Relaxed crystal structures

TlInS2 (I4/mcm), relaxed in r2SCANh:
{"group": "I4/mcm", "cell": {"a": 7.896, "c": 6.688}, "sites": [["Tl", "4a", 0, 0, 0.25], ["In", "4b", 0, 0.5, 0.25], ["S", "8h", 0.1654, 0.6654, 0]]}

TlTaS3 (P63mc), relaxed in r2SCAN:
{"group": "P6_3mc", "cell": {"a": 6.984, "c": 5.998}, "sites": [["Tl", "2b", "1/3", "2/3", 0.75], ["Ta", "2a", 0, 0, 0.0383], ["S", "6c", 0.1624, 0.3248, 0.2417]]}

TlAuS2 (P4bm), relaxed in r2SCAN:
{"group": "P4bm", "cell": {"a": 7.61, "c": 3.507}, "sites": [["Tl", "2a", 0, 0, 0.0714], ["Au", "2b", 0, 0.5, -0.0303], ["S", "4c", 0.1474, 0.6474, 0.47]]}

TlNbS3 (P63mc), relaxed in r2SCAN:
{"group": "P6_3mc", "cell": {"a": 6.973, "c": 6.032}, "sites": [["Tl", "2b", "1/3", "2/3", 0.75], ["Nb", "2a", 0, 0, 0.0434], ["S", "6c", 0.1639, 0.3278, 0.2371]]}

TlNbS3 (Cmc21), relaxed in r2SCAN:
{"group": "Cmc2_1", "cell": {"a": 6.976, "b": 12.086, "c": 6.01}, "sites": [["Tl", "4a", 0, 0.347, 0.75], ["Nb", "4a", 0, -0.0315, 0.0198], ["S", "4a", 0, 0.1528, 0.2085], ["S", "8b", 0.2449, -0.0898, 0.2395]]}

TlTaS3 (Cmc21), relaxed in r2SCAN:
{"group": "Cmc2_1", "cell": {"a": 6.99, "b": 12.106, "c": 5.987}, "sites": [["Tl", "4a", 0, 0.3447, 0.75], ["Ta", "4a", 0, -0.0269, 0.0197], ["S", "4a", 0, 0.1535, 0.2142], ["S", "8b", 0.2432, -0.0879, 0.2418]]}

TlTaS3 (R3m), relaxed in r2SCAN:
{"group": "R3m", "cell": {"a": 6.883, "c": 8.565}, "sites": [["Tl", "3a", 0, 0, 0.01], ["Ta", "3a", 0, 0, 0.5399], ["S", "9b", 0.4958, 0.5042, -0.0072]]}

TlInS2 (I-4m2), relaxed in r2SCAN:
{"group": "I-4m2", "cell": {"a": 3.877, "c": 14.022}, "sites": [["Tl", "2a", 0, 0, 0], ["In", "2c", 0, 0.5, 0.25], ["S", "4e", 0, 0, 0.3608]]}

TlTaS3 (Cmc21), relaxed in r2SCAN:
{"group": "Cmc2_1", "cell": {"a": 6.883, "b": 13.075, "c": 6.136}, "sites": [["Tl", "4a", 0, 0.3461, 0.75], ["Ta", "4a", 0, 0.0414, -0.0088], ["S", "4a", 0, 0.1921, 0.1554], ["S", "8b", 0.2382, -0.051, 0.1944]]}

TlAuS2 (C2/c), relaxed in r2SCAN:
{"group": "C2/c", "cell": {"a": 7.367, "b": 6.531, "c": 9.543, "beta": 98.78}, "sites": [["Tl", "4e", 0, 0.6915, 0.25], ["Au", "4a", 0, 0, 0], ["S", "8f", 0.0962, 0.229, 0.3424]]}

TlAuS2 (C2/m), relaxed in r2SCAN:
{"group": "C2/m", "cell": {"a": 9.273, "b": 3.541, "c": 8.831, "beta": 130.19}, "sites": [["Tl", "2d", 0.5, 0, 0.5], ["Au", "2a", 0, 0, 0], ["S", "4i", 0.615, 0, 0.2292]]}
